Relaxed structures from a DFT study of these cases:
- Si vacancy in Rh2Si (Pnma)
- Rh on Si's site in Rh2Si (Pnma)
- Si on Rh's site in Rh2Si (Pnma)
- Rh vacancy in Rh2Si (Pnma)
- interstitial Rh in Rh2Si (Pnma)
- interstitial Si in Rh2Si (Pnma)

They can include metastable forms and reference structures, such as a clean host or a free molecule. Learned potentials proposed many of the starting structures, and made any amorphous part.

A periodic cell (Rh65Si31), relaxed in r2SCAN:
96
Lattice="-10.9202 0 0 -5.4601 -7.8453 -7.3621 5.4601 -7.8453 7.3621" pbc="T T T"
Rh -13.507 -8.824 -5.929
Rh -8.049 -8.831 -5.914
Rh -10.771 -8.817 -5.121
Rh -5.321 -8.837 -5.122
Si -12.13 -10.788 -4.455
Si -6.681 -10.788 -4.465
Si -6.69 -6.909 -4.457
Si -12.134 -6.849 -4.465
Rh -9.053 -10.788 -4.203
Rh -3.587 -10.788 -4.21
Rh -9.044 -6.855 -4.19
Rh -3.571 -6.898 -4.199
Rh -12.772 -8.827 -3.179
Rh -7.326 -8.84 -3.152
Rh -12.842 -4.888 -3.179
Rh -7.29 -4.92 -3.122
Si -9.697 -8.814 -2.909
Si -4.227 -8.837 -2.895
Si -9.676 -4.906 -2.878
Si -4.316 -4.909 -2.927
Rh -11.038 -10.788 -2.261
Rh -11.073 -6.844 -2.257
Rh -11.074 -2.942 -2.277
Rh -5.593 -10.788 -2.236
Rh -5.589 -6.892 -2.231
Rh -5.612 -2.942 -2.102
Rh -2.893 -10.788 -1.487
Rh -2.876 -6.866 -1.455
Rh -8.321 -10.788 -1.42
Rh -8.323 -6.861 -1.428
Rh -8.332 -2.943 -1.419
Rh -2.893 -2.942 -1.446
Si -1.521 -12.77 -0.809
Si -6.953 -12.74 -0.774
Si -6.953 -8.835 -0.774
Si -1.521 -8.806 -0.809
Si -6.965 -4.915 -0.752
Si -1.529 -4.885 -0.805
Si -6.965 -0.97 -0.752
Si -1.529 -1 -0.805
Rh -10.062 -12.758 -0.537
Rh -4.571 -12.737 -0.501
Rh -10.062 -8.818 -0.537
Rh -4.571 -8.839 -0.501
Rh -10.071 -4.896 -0.517
Rh -4.58 -4.927 -0.505
Rh -10.07 -0.99 -0.517
Rh -4.58 -0.958 -0.505
Rh -0.895 -10.788 0.382
Rh -6.309 -14.693 0.526
Rh -0.896 -14.736 0.487
Rh -6.293 -10.788 0.527
Rh -6.309 -6.882 0.526
Rh -0.896 -6.84 0.487
Rh -6.31 -2.943 0.539
Rh -0.881 -2.942 0.505
Si -9.422 -14.72 0.771
Si -3.928 -14.688 0.795
Si -9.447 -10.788 0.773
Si -3.905 -10.788 0.812
Si -9.422 -6.855 0.771
Si -3.928 -6.887 0.795
Si -9.428 -2.943 0.786
Si -3.941 -2.943 0.778
Rh -8.046 -12.734 1.432
Rh -2.55 -12.724 1.444
Rh -2.55 -8.852 1.444
Rh -8.046 -8.842 1.432
Rh -8.047 -4.907 1.433
Rh -2.589 -4.9 1.448
Rh 0.167 -12.924 2.179
Rh 0.167 -8.652 2.179
Rh -5.311 -4.913 2.241
Rh 0.139 -4.893 2.24
Rh -5.313 -12.734 2.27
Rh -5.313 -8.842 2.27
Rh -1.046 -10.788 2.834
Si -6.75 -10.788 2.878
Si -6.674 -6.881 2.897
Si -1.23 -6.822 2.905
Rh -3.574 -10.788 3.231
Rh 1.741 -10.788 3.165
Rh -3.584 -6.875 3.172
Rh 1.889 -6.833 3.163
Rh -7.382 -8.842 4.183
Rh -1.83 -8.81 4.241
Rh -7.312 -4.903 4.183
Rh -1.866 -4.89 4.21
Si 1.144 -8.822 4.436
Si -4.216 -8.824 4.484
Si -4.237 -4.916 4.454
Si 1.234 -4.893 4.467
Rh -5.613 -6.886 5.105
Rh -0.129 -6.838 5.131
Rh -2.862 -6.869 5.934
Rh 2.584 -6.864 5.907

A periodic cell (Rh63Si33), relaxed in r2SCAN:
96
Lattice="-10.9202 0 0 -5.4601 -7.8453 -7.3621 5.4601 -7.8453 7.3621" pbc="T T T"
Rh -13.502 -8.839 -5.955
Rh -8.059 -8.809 -5.897
Rh -10.775 -8.81 -5.117
Rh -5.33 -8.823 -5.117
Si -12.131 -10.787 -4.463
Si -6.697 -10.787 -4.467
Si -12.115 -6.851 -4.472
Si -6.713 -6.842 -4.459
Rh -9.061 -10.787 -4.207
Rh -3.591 -10.787 -4.205
Rh -3.564 -6.892 -4.215
Rh -9.069 -6.822 -4.217
Rh -12.784 -8.841 -3.177
Rh -7.339 -8.804 -3.159
Rh -12.775 -4.918 -3.169
Rh -7.383 -4.766 -3.228
Si -9.697 -8.819 -2.909
Si -4.242 -8.822 -2.905
Si -4.207 -4.93 -2.882
Si -9.7 -5.028 -2.795
Rh -10.833 -2.942 -2.561
Rh -5.601 -10.787 -2.276
Rh -5.613 -6.821 -2.276
Rh -11.045 -10.787 -2.235
Rh -11.08 -6.913 -2.232
Rh -5.607 -2.941 -2.178
Rh -8.325 -10.787 -1.479
Rh -2.877 -6.888 -1.459
Rh -2.866 -2.941 -1.457
Rh -2.85 -10.787 -1.447
Rh -8.325 -6.798 -1.436
Rh -8.316 -2.941 -1.377
Si -6.994 -12.772 -0.782
Si -1.47 -12.727 -0.791
Si -6.995 -8.802 -0.782
Si -1.47 -8.847 -0.791
Si -6.925 -4.901 -0.797
Si -1.571 -4.912 -0.768
Si -6.925 -0.982 -0.798
Si -1.572 -0.971 -0.768
Rh -10.001 -12.77 -0.509
Rh -4.614 -12.751 -0.539
Rh -10 -8.804 -0.509
Rh -4.615 -8.823 -0.539
Rh -10.135 -4.874 -0.506
Rh -4.561 -4.925 -0.504
Rh -10.135 -1.009 -0.506
Rh -4.561 -0.958 -0.504
Rh -6.297 -14.693 0.539
Rh -0.902 -14.685 0.515
Rh -6.368 -10.787 0.461
Rh -0.788 -10.787 0.505
Rh -6.298 -6.881 0.539
Rh -0.9 -6.888 0.515
Rh -6.269 -2.942 0.541
Rh -0.926 -2.942 0.518
Si -9.339 -10.787 0.749
Si -3.999 -10.787 0.682
Si -9.436 -14.754 0.776
Si -3.923 -14.659 0.776
Si -3.924 -6.915 0.776
Si -9.435 -6.82 0.776
Si -9.471 -2.942 0.807
Si -3.903 -2.942 0.762
Rh -2.609 -12.622 1.439
Rh -2.609 -8.949 1.438
Rh -8.042 -4.889 1.408
Rh -8.025 -12.742 1.469
Rh -8.025 -8.832 1.469
Rh -2.599 -4.92 1.465
Rh 0.158 -12.825 2.241
Rh 0.158 -8.748 2.241
Rh -5.315 -4.918 2.245
Rh 0.131 -4.906 2.245
Rh -5.206 -12.525 2.328
Rh -5.205 -9.051 2.328
Si -6.843 -10.787 2.824
Si -0.889 -10.787 2.89
Si -6.655 -6.877 2.891
Si -1.254 -6.887 2.903
Rh -3.609 -6.907 3.145
Rh 1.897 -6.836 3.147
Rh 1.771 -10.787 3.191
Si -3.451 -10.787 3.254
Rh -1.923 -8.963 4.134
Rh -7.315 -8.811 4.193
Rh -7.323 -4.888 4.185
Rh -1.879 -4.925 4.203
Si 1.254 -8.798 4.48
Si -4.237 -4.909 4.453
Si 1.218 -4.906 4.457
Si -4.24 -8.701 4.567
Rh -0.153 -6.908 5.086
Rh -5.62 -6.816 5.13
Rh -2.865 -6.93 5.926
Rh 2.583 -6.841 5.903

A periodic cell (Rh63Si33), relaxed in r2SCAN:
96
Lattice="-10.9202 0 0 -5.4601 -7.8453 -7.3621 5.4601 -7.8453 7.3621" pbc="T T T"
Rh -13.504 -8.826 -5.936
Rh -8.051 -8.826 -5.915
Rh -10.767 -8.826 -5.136
Rh -5.335 -8.826 -5.116
Si -12.145 -10.788 -4.48
Si -12.145 -6.864 -4.48
Si -6.672 -10.797 -4.436
Si -6.672 -6.856 -4.436
Rh -9.037 -10.78 -4.179
Rh -3.596 -10.801 -4.23
Rh -9.038 -6.873 -4.179
Rh -3.596 -6.851 -4.229
Rh -12.769 -8.826 -3.208
Rh -12.792 -4.914 -3.151
Rh -7.345 -4.877 -3.158
Rh -7.319 -8.826 -3.149
Si -4.232 -8.826 -2.96
Si -9.693 -8.826 -2.897
Si -9.698 -4.879 -2.904
Si -4.251 -4.897 -2.911
Rh -11.045 -10.79 -2.255
Rh -11.045 -6.863 -2.255
Rh -5.621 -2.926 -2.255
Rh -5.59 -10.79 -2.238
Rh -5.59 -6.862 -2.238
Rh -11.078 -2.936 -2.215
Rh -2.853 -10.772 -1.506
Rh -2.853 -6.88 -1.506
Rh -8.363 -2.931 -1.455
Rh -8.279 -10.786 -1.372
Rh -8.279 -6.866 -1.373
Rh -2.871 -2.934 -1.434
Si -1.505 -12.757 -0.775
Si -6.951 -12.723 -0.777
Si -6.949 -8.826 -0.791
Si -1.467 -8.826 -0.838
Si -6.951 -4.93 -0.778
Si -1.505 -4.896 -0.775
Si -6.965 -0.981 -0.809
Si -1.532 -0.981 -0.778
Rh -4.551 -8.826 -0.553
Rh -4.594 -12.754 -0.524
Rh -10.054 -12.74 -0.514
Rh -10.047 -8.826 -0.515
Rh -10.054 -4.913 -0.514
Rh -4.594 -4.898 -0.524
Rh -4.597 -0.981 -0.518
Rh -10.085 -0.981 -0.45
Rh -6.343 -14.702 0.494
Rh -0.87 -14.702 0.541
Rh -0.89 -10.791 0.498
Rh -0.89 -6.862 0.498
Rh -6.343 -2.95 0.494
Rh -0.87 -2.95 0.54
Si -3.771 -10.849 0.665
Rh -6.163 -10.699 0.652
Rh -6.164 -6.953 0.652
Si -3.772 -6.804 0.665
Si -9.401 -14.684 0.769
Si -3.967 -14.718 0.8
Si -9.441 -10.769 0.808
Si -9.441 -6.884 0.808
Si -9.401 -2.968 0.769
Si -3.967 -2.935 0.8
Rh -8.018 -12.686 1.421
Rh -8.013 -8.826 1.448
Rh -2.564 -8.826 1.402
Rh -8.018 -4.966 1.421
Rh -2.597 -12.753 1.47
Rh -2.597 -4.9 1.47
Si -5.009 -8.826 1.892
Rh 0.135 -12.723 2.243
Rh 0.146 -8.826 2.249
Rh 0.135 -4.93 2.243
Rh -5.318 -12.798 2.252
Rh -5.318 -4.855 2.252
Si -1.299 -10.779 2.881
Si -1.299 -6.873 2.881
Si -6.696 -10.842 2.958
Si -6.696 -6.811 2.958
Rh -3.776 -10.658 3.095
Rh -3.776 -6.994 3.095
Rh 1.866 -10.777 3.18
Rh 1.866 -6.875 3.18
Rh -7.28 -8.826 4.142
Rh -1.889 -8.826 4.173
Rh -7.332 -4.893 4.211
Rh -1.885 -4.93 4.204
Si 1.241 -8.826 4.468
Si -4.238 -4.928 4.458
Si 1.209 -4.91 4.451
Si -4.223 -8.826 4.613
Rh -5.618 -6.871 5.148
Rh -0.161 -6.881 5.108
Rh -2.903 -6.876 5.907
Rh 2.589 -6.873 5.928

A periodic cell (Rh65Si32), relaxed in r2SCAN:
97
Lattice="-10.9202 0 0 -5.4601 -7.8453 -7.3621 5.4601 -7.8453 7.3621" pbc="T T T"
Rh -13.53 -8.823 -5.935
Rh -8.028 -8.833 -5.856
Rh -5.324 -8.832 -5.184
Rh -10.758 -8.816 -5.09
Si -6.711 -10.81 -4.495
Si -6.718 -6.893 -4.493
Si -12.121 -6.841 -4.465
Si -12.121 -10.792 -4.436
Rh -9.07 -10.823 -4.19
Rh -3.594 -10.791 -4.237
Rh -3.566 -6.888 -4.237
Rh -9.053 -6.842 -4.184
Rh -12.836 -8.824 -3.261
Rh -12.792 -4.891 -3.195
Rh -7.238 -8.848 -3.131
Rh -7.372 -4.896 -3.108
Si -4.294 -8.831 -3.029
Si -9.629 -8.82 -2.905
Si -9.707 -4.878 -2.877
Si -4.255 -4.89 -2.922
Rh -5.642 -10.957 -2.317
Rh -11.054 -10.737 -2.261
Rh -11.086 -6.886 -2.258
Rh -5.624 -6.74 -2.323
Rh -11.044 -2.944 -2.282
Rh -5.568 -2.911 -2.015
Rh -8.355 -10.885 -1.472
Rh -2.958 -10.761 -1.507
Rh -8.36 -6.81 -1.468
Rh -2.926 -6.812 -1.51
Rh -2.865 -2.956 -1.429
Rh -8.318 -2.939 -1.372
Si -1.254 -8.802 -1.082
Rh -5.106 -8.85 -0.879
Si -6.94 -12.774 -0.802
Si -1.561 -12.702 -0.787
Si -6.987 -4.887 -0.752
Si -1.524 -4.93 -0.803
Si -1.548 -0.997 -0.759
Si -7.392 -8.854 -0.712
Rh -10.118 -12.747 -0.552
Si -6.909 -0.981 -0.618
Rh -4.562 -12.751 -0.491
Rh -9.914 -8.834 -0.488
Rh -10.087 -4.908 -0.517
Rh -4.604 -4.886 -0.511
Rh -10.085 -0.986 -0.539
Rh -4.52 -0.948 -0.446
Rh -0.9 -10.706 0.399
Rh -3.002 -8.747 0.401
Rh -0.911 -14.72 0.465
Rh -6.364 -10.809 0.489
Rh -6.402 -6.878 0.483
Rh -0.911 -6.904 0.51
Rh -0.878 -2.949 0.494
Rh -6.286 -14.687 0.553
Rh -6.29 -2.956 0.598
Si -9.433 -14.718 0.734
Si -3.896 -14.674 0.811
Si -9.468 -10.824 0.821
Si -4.03 -10.839 0.813
Si -9.433 -6.839 0.806
Si -4.094 -6.749 0.761
Si -9.439 -2.943 0.769
Si -3.919 -2.94 0.797
Rh -8.056 -12.749 1.412
Rh -8.054 -4.897 1.439
Rh -2.578 -4.887 1.425
Rh -2.543 -12.709 1.454
Rh -8.009 -8.846 1.538
Rh 0.192 -12.958 2.155
Si -1.966 -9.129 2.198
Rh -5.311 -8.851 2.2
Rh 0.153 -4.886 2.225
Rh -5.29 -12.695 2.268
Rh 0.313 -8.661 2.273
Rh -5.28 -4.997 2.25
Si -6.699 -10.774 2.87
Si -6.662 -6.897 2.878
Rh -0.867 -10.897 2.973
Rh -3.44 -6.996 3.044
Si -1.062 -6.797 2.961
Rh -3.528 -10.752 3.207
Rh 1.805 -10.79 3.209
Rh 1.927 -6.798 3.197
Rh -7.325 -8.84 4.22
Rh -1.9 -4.964 4.168
Rh -7.273 -4.883 4.19
Rh -1.804 -8.809 4.411
Si -4.225 -4.997 4.433
Si -4.239 -8.826 4.465
Si 1.239 -8.814 4.524
Si 1.29 -4.898 4.48
Rh -5.561 -6.89 5.056
Rh -0.102 -6.845 5.174
Rh 2.61 -6.847 5.911
Rh -2.858 -6.864 5.951
